Relaxed structures: amorphous As27Ge6Ga5S62

A learned potential made each cell by melting and quenching, and set its density. DFT then relaxed only the atoms.

A cell of the glass (As22Ga4Ge5S50), relaxed in r2SCAN-D3:
81
Lattice="13.0335 0 0 0 13.0335 0 0 0 13.0335" pbc="T T T"
Ga 6.062 1.466 0.188
As 5.879 10.832 0.282
S 8.242 3.868 0.422
S 11.586 8.06 0.515
Ga 11.343 10.333 0.555
S 4.602 3.044 0.793
S 1.758 12.164 1.045
S 0.539 10.52 1.192
S 11.899 0.961 1.724
S 9.631 11.278 1.705
S 7.049 6.955 1.842
As 1.901 7.235 1.821
S 7.382 0.896 2.023
As 1.053 1.009 2.197
S 3.702 5.961 2.404
As 8.404 2.868 2.544
S 0.299 5.791 2.484
As 11.634 7.268 2.607
S 4.146 0.319 2.877
As 5.154 7.634 2.895
As 4.218 11.126 2.922
S 6.665 3.875 3.54
As 7.693 5.938 3.77
S 1.889 8.37 3.824
As 12.832 9.179 3.809
As 10.499 11.602 3.774
S 6.296 11.21 3.91
As 6.085 0.393 4.076
S 0.862 12.902 4.194
S 9.21 0.371 4.452
S 9.356 9.765 4.566
S 5.986 6.881 4.882
As 2.919 10.854 5.187
S 11.998 2.672 5.434
Ge 0.763 1.432 5.821
S 2.391 2.899 5.796
S 12.45 8.16 5.848
S 9.039 3.269 6.238
As 10.32 1.407 6.285
S 4.011 9.262 6.324
S 4.006 12.478 6.35
Ge 10.572 9.254 6.35
As 0.39 11.129 7.055
As 5.407 10.894 7.19
S 11.161 11.192 7.302
S 6.911 0.607 7.404
S 9.35 7.852 7.524
As 5.647 2.545 7.602
S 0.616 0.252 7.74
S 3.69 5.42 7.817
Ga 2.559 3.414 8.049
As 11.038 6.347 8.072
Ga 8.988 3.539 8.51
As 1.103 8 8.602
S 3.958 1.823 8.896
S 0.493 3.709 8.973
S 1.187 10.278 8.975
S 6.793 3.612 9.187
S 5.83 7.746 9.181
S 8.498 11.514 9.234
S 9.826 1.572 9.322
S 4.694 11.194 9.344
As 7.786 0.625 9.484
S 9.818 5.319 9.613
S 12.137 7.63 9.602
Ge 4.049 6.419 9.733
S 2.323 7.612 10.5
Ge 5.504 9.485 10.475
Ge 0.445 3.176 11.108
S 0.456 0.952 11.449
S 10.94 10.675 11.361
As 8.937 11.545 11.426
S 4.897 5.512 11.587
As 3.787 3.542 11.794
S 7.428 9.724 11.849
S 7.899 2.37 12.147
S 11.527 3.524 12.113
S 5.274 12.66 12.186
S 4.335 9.432 12.396
As 11.507 1.282 12.481
S 1.784 4.288 12.507

A cell of the glass (As22Ga4Ge5S51), relaxed in r2SCAN-D3:
82
Lattice="13.0886 0 0 0 13.0886 0 0 0 13.0886" pbc="T T T"
S 12.222 3.559 0.13
S 10.186 7.199 0.115
Ge 0.319 1.684 0.171
As 5.675 7.367 0.243
S 12.617 9.541 0.217
S 2.518 11.521 0.285
S 12.292 12.873 0.353
S 7.917 11.018 0.655
S 3.782 7.859 1.614
S 2.087 4.485 1.821
As 0.901 12.266 1.769
S 1.637 1.325 1.946
S 4.73 9.313 2.613
Ga 8.597 11.752 2.649
S 9.151 0.847 2.789
S 8.029 8.223 2.811
As 0.71 5.672 3.143
S 10.577 10.499 3.19
S 8.772 4.649 3.482
S 11.282 7.384 3.525
S 5.562 5.9 3.676
S 1.186 9.286 3.66
S 5.555 1.605 3.826
S 12.301 4.008 3.777
S 6.876 11.332 4.058
As 6.336 7.929 4.303
As 9.627 8.695 4.327
As 3.051 10.292 4.26
S 12.266 0.215 4.442
Ge 10.676 5.392 4.363
As 10.134 1.134 4.773
S 2.024 5.756 4.929
As 3.764 0.84 5.01
As 6.851 0.236 5.115
As 7.143 4.966 5.058
As 11.526 11.361 5.227
Ga 1.538 7.894 5.472
S 7.588 6.963 6.033
S 3.473 9.042 6.035
S 9.667 12.342 6.029
S 3.352 2.688 6.267
S 5.089 12.748 6.429
S 1.35 2.333 6.534
S 10.409 5.508 6.552
S 12.945 8.038 6.991
S 1.823 12.074 7.114
As 12.582 5.857 7.339
S 11.227 2.47 7.7
As 12.08 0.436 8.145
As 1.456 0.921 8.299
As 2.008 10.452 8.684
S 8.151 1.498 8.762
S 4.628 7.537 8.845
As 10.096 7.6 9.031
S 11.681 5.966 9.402
S 5.938 4.065 9.585
S 4.047 10.975 9.588
As 10.057 2.332 9.7
S 2.2 4.704 9.706
Ga 4.323 5.568 9.861
S 8.367 6.699 10.159
S 11.303 0.51 10.255
S 0.653 11.435 10.255
S 10.889 9.203 10.414
S 8.011 11.4 10.409
Ge 4.172 8.946 10.462
Ge 7.451 0.455 10.617
S 5.294 0.809 11.22
S 1.485 1.67 11.358
S 2.208 8.337 11.38
As 2.527 3.623 11.633
As 9.526 5.548 11.735
Ga 6.179 4.057 11.788
As 11.932 7.87 11.924
S 5.759 9.156 12.009
Ge 1.265 10.239 12.076
As 9.351 11.796 12.22
S 8.815 1.016 12.283
S 4.489 5.737 12.318
S 5.523 2.097 12.788
As 0.879 4.959 13.031
S 7.889 4.832 13.065

A cell of the glass (As22Ga4Ge5S50), relaxed in r2SCAN-D3:
81
Lattice="13.0335 0 0 0 13.0335 0 0 0 13.0335" pbc="T T T"
As 11.088 1.505 0.288
As 7.687 9.632 0.269
S 6.224 0.81 0.513
S 5.897 6.678 0.608
S 1.975 4.565 0.749
As 11.995 8.385 0.998
S 12.737 10.59 1.04
S 8.362 4.289 1.117
S 0.102 1.43 1.227
Ge 12.951 3.7 1.224
S 3.113 10.165 1.324
As 10.616 11.082 1.529
As 3.065 7.934 1.757
As 7.503 12.761 2.07
S 3.115 0.729 2.166
S 6.683 10.507 2.155
Ge 5.147 1.671 2.26
S 10.089 9.134 2.341
S 9.88 1.602 2.362
S 4.97 3.857 2.395
S 6.66 6.75 2.512
S 11.867 4.734 2.838
As 7.085 4.565 2.959
As 4.236 10.916 3.133
S 1.414 7.741 3.344
As 10.894 12.916 3.392
S 6.416 0.709 3.812
S 1.9 3.437 3.876
As 1.817 1.192 3.994
S 4.629 8.984 4.283
S 9.161 11.809 4.349
S 2.027 11.133 4.455
As 12.804 3.7 4.692
Ge 2.481 8.907 4.896
As 10.852 7.711 5.081
S 11.914 9.705 5.414
S 7.114 6.933 5.599
S 3.15 1.014 5.817
S 10.028 4.81 5.834
S 0.434 5.365 5.977
As 8.691 8.447 6.259
S 9.802 1.533 6.527
As 2.827 11.923 6.52
Ge 8.892 12.57 6.456
S 6.706 12.472 6.797
As 11.498 6.163 6.891
Ga 8.256 5.625 7.034
S 2.161 8.503 6.987
Ga 0.176 9.658 7.247
S 0.671 11.963 7.36
S 9.043 7.387 8.248
S 9.485 11.359 8.214
S 7.102 4.082 8.304
S 6.248 9.64 8.4
As 10.547 1.382 8.721
S 4.392 0.836 8.798
As 7.239 11.605 8.841
S 10.733 3.62 9.01
S 3.343 4.386 9.026
S 12.247 8.678 9.013
S 0.834 1.832 9.285
Ge 2.953 2.333 9.676
Ga 0.888 12.64 9.697
Ga 5.405 4.944 9.802
S 8.625 1.389 9.984
As 8.704 3.643 10.018
S 4.995 7.164 10.093
As 6.857 8.413 10.209
S 2.576 11.475 10.622
S 11.984 11.87 10.597
As 12.804 9.756 10.895
As 4.292 12.9 10.876
S 6.062 3.871 11.688
S 6.202 10.139 11.722
S 3.365 1.746 11.789
S 11.14 8.491 11.951
S 1.828 5.87 12.24
As 7.464 5.464 12.451
S 11.403 3.625 12.619
S 9.164 11.432 12.844
S 1.625 7.81 12.977

A cell of the glass (As22Ga4Ge5S51), relaxed in r2SCAN-D3:
82
Lattice="13.0886 0 0 0 13.0886 0 0 0 13.0886" pbc="T T T"
As 7.432 6.991 0.029
S 3.836 0.719 0.229
As 12.56 2.933 0.231
As 3.754 8.406 0.181
S 1.58 8.529 0.636
As 5.437 2.098 1.109
As 10.904 11.765 1.182
S 7.105 12.228 1.382
S 0.467 1.382 1.563
S 10.776 3.399 1.628
S 11.784 9.756 1.603
Ge 10.107 8.309 1.831
As 4.03 3.982 1.889
S 4.421 8.575 2.339
Ge 8.883 11.353 2.633
S 10.404 1.725 2.74
S 5.835 4.969 2.84
S 8.333 9.212 2.841
As 4.163 10.801 2.811
S 10.946 6.617 2.975
S 5.514 1.203 3.229
As 12.535 1.905 3.56
S 1.989 10.759 3.554
As 12.703 7.439 4.197
S 4.277 2.311 4.417
As 1.974 12.808 4.447
S 9.225 12.477 4.506
S 12.82 12.939 4.598
S 5.361 10.863 4.692
S 0.285 5.444 4.756
As 5.499 4.19 4.978
S 9.24 3.407 5.61
S 3.6 5.045 5.697
S 11.426 8.033 6.149
S 11.043 2.818 6.387
S 2.765 8.484 6.421
As 7.958 11.924 6.369
Ga 12.024 4.871 6.543
S 10.299 6.389 6.48
Ga 4.089 10.262 6.464
S 8.682 9.797 6.551
S 6.4 7.166 6.679
S 2.36 12.012 6.66
Ga 4.188 6.837 7.002
S 6.591 1.702 7.304
As 7.748 3.71 7.364
S 9.494 12.896 7.731
Ge 7.008 8.978 7.767
As 2.407 0.903 8.001
As 13.03 8.222 8.203
S 0.46 5.099 8.251
S 5.446 10.446 8.292
S 0.24 0.587 8.507
S 12.33 10.352 8.468
As 8.001 1.027 8.948
S 9.019 3.048 9.115
S 3.804 6.112 9.246
As 1.181 11.001 9.541
S 11.447 7.464 9.613
S 8.108 8.464 9.707
S 3.674 13.003 9.659
S 5.721 5.974 9.876
As 12.223 5.366 10.055
S 1.846 8.878 10.238
S 5.532 2.59 10.652
Ga 0.278 0.865 10.788
S 1.778 2.629 11.021
As 6.368 8.017 10.982
Ge 3.628 1.519 11.239
S 6.703 12.105 11.219
S 0.601 11.826 11.551
Ge 5.65 4.501 11.71
S 0.682 6.007 11.654
S 11.495 1.647 11.801
As 0.322 8.235 11.814
S 9.715 11.277 12.379
S 7.695 4.821 12.462
As 8.303 13.002 12.541
S 4.126 10.614 12.597
As 6.308 10.494 12.732
S 9.58 7.564 12.846
S 3.917 5.055 12.959

A cell of the glass (As22Ga4Ge5S50), relaxed in r2SCAN-D3:
81
Lattice="13.0335 0 0 0 13.0335 0 0 0 13.0335" pbc="T T T"
Ga 11.066 3.556 0.154
S 9.349 11.598 0.255
As 2.795 12.686 0.458
S 6.828 9.399 0.725
S 12.088 1.662 0.855
S 8.148 6.285 1.05
S 3.697 10.85 1.111
As 1.072 2.524 1.252
As 10.343 8.73 1.805
S 11.428 4.977 2.035
S 1.976 0.714 2.226
S 1.908 6.487 2.468
S 5.076 7.138 2.492
Ga 9.1 11.635 2.555
As 9.688 6.471 2.663
S 7.205 12.852 2.839
S 3.281 7.872 3.116
S 8.934 9.506 3.359
S 11.033 12.517 3.373
S 8.527 3.598 3.559
As 10.75 3.298 3.685
As 2.063 4.792 4.013
As 5.685 5.589 4.035
S 0.837 11.019 4.34
As 11.64 10.801 4.66
Ge 7.091 0.186 4.962
S 5.356 1.604 5.098
S 3.83 5.395 5.276
As 0.612 7.702 5.31
S 10.791 4.496 5.616
S 8.424 6.657 5.57
S 0.735 5.497 5.717
S 6.394 6.911 5.748
As 8.544 4.399 5.76
S 8.847 1.16 5.991
S 2.091 1.889 5.969
S 3.874 11.531 6.324
Ga 1.771 10.782 6.363
S 7.14 11.488 6.395
Ge 3.893 0.695 6.516
S 11.844 8.156 6.643
S 11.929 1.235 6.686
S 2.189 8.436 6.842
Ge 11.815 12.056 6.82
As 0.827 1.464 7.836
As 8.184 12.939 7.762
S 0.461 11.359 8.089
S 10.041 11.598 8.296
As 6.052 2.652 8.449
S 0.296 3.611 8.436
S 12.345 7.201 8.367
S 5.974 7.972 8.645
S 4.405 1.128 8.663
As 6.837 5.874 8.743
S 4.931 4.596 8.765
S 9.624 3.333 9.054
As 1.247 8.244 9.06
S 2.24 6.309 9.6
Ge 11.696 3.135 9.865
S 12.15 0.971 10.371
S 4.024 10.198 10.433
S 7.486 10.519 10.514
As 10.395 12.61 10.499
S 6.675 2.131 10.584
As 5.852 8.866 10.747
S 11.69 10.782 10.842
Ge 8.289 3.632 10.883
S 7.51 5.731 10.938
S 12.131 4.575 11.489
As 2.217 2.514 11.921
As 2.144 6.17 11.935
S 1.368 12.35 11.861
S 3.49 4.351 12.225
Ga 3.014 9.458 12.32
S 4.012 1.169 12.427
S 3.893 7.385 12.607
S 0.77 9.033 12.573
As 7.177 11.343 12.641
S 8.953 2.892 12.84
As 12.778 11.013 12.827
As 8.639 8.252 13.013

A cell of the glass (As22Ga4Ge5S51), relaxed in r2SCAN-D3:
82
Lattice="13.0886 0 0 0 13.0886 0 0 0 13.0886" pbc="T T T"
S 4.556 1.354 0.394
S 9.7 5.204 0.581
As 0.229 1.538 0.659
As 6.542 5.053 0.834
S 11.162 2.057 1.204
S 4.283 4.803 1.248
Ge 7.707 8.207 1.215
As 11.569 4.327 1.449
S 0.391 12.508 1.501
S 9.839 8.705 1.729
S 6.902 10.223 1.93
As 4.766 2.826 2.193
S 1.215 2.892 2.175
S 6.998 3.211 2.15
S 9.72 12.487 2.338
S 7.03 6.528 2.497
S 3.905 11.2 2.47
Ge 8.973 10.456 2.807
Ga 11.847 12.207 3.005
S 0.626 6.714 3.086
S 11.138 4.356 3.696
S 4.061 7.909 3.702
As 2.172 11.614 3.847
Ga 12.852 2.926 3.913
As 1.712 8.514 3.885
S 12.059 10.169 3.97
As 5.022 10.062 4.097
S 2.863 0.671 4.23
S 12.278 0.782 4.776
S 4.649 4.924 4.999
S 8.722 10.194 4.992
As 13.031 6.255 5.226
S 10.904 7.161 5.522
S 6.601 7.904 5.57
As 1.275 1.109 5.674
S 3.264 10.545 5.673
S 8.217 1.918 5.831
S 1.044 3.272 5.819
As 10.806 10.652 5.786
As 4.564 6.982 5.921
S 1.256 7.984 5.993
S 5.633 0.166 6.113
S 7.901 3.892 6.291
As 5.681 3.934 6.781
S 11.105 8.644 6.893
Ga 3.913 12.31 7.149
As 7.65 7.109 7.449
S 1.673 13.045 7.434
As 7.175 0.953 7.66
S 8.425 12.161 7.997
S 5.849 5.777 8.094
S 11.1 1.57 8.553
S 7.095 8.702 8.862
S 9.449 2.68 9.032
S 4.293 11.111 8.981
S 11.808 11.288 8.994
S 1.37 3.11 9.12
As 12.953 4.78 9.147
S 1.044 6.695 9.152
Ge 10.161 12.756 9.297
S 4.049 1.563 9.793
S 9.455 6.158 10.301
As 11.509 9.381 10.281
S 3.963 4.9 10.612
Ga 8.346 8.126 10.679
As 1.701 9.982 10.693
Ge 4.158 12.559 10.657
Ge 2.337 6.419 10.95
As 2.693 3.007 10.99
As 9.364 2.41 11.342
S 9.641 9.883 11.342
S 9.743 0.148 11.442
S 7.088 2.537 11.379
As 12.414 4.497 11.548
S 3.168 8.385 11.594
S 6.134 12.202 11.612
S 2.421 11.803 11.876
As 10.852 6.394 12.005
S 12.956 9.789 12.013
S 6.799 7.867 12.342
S 1.075 5.472 12.548
As 6.683 0.876 12.925
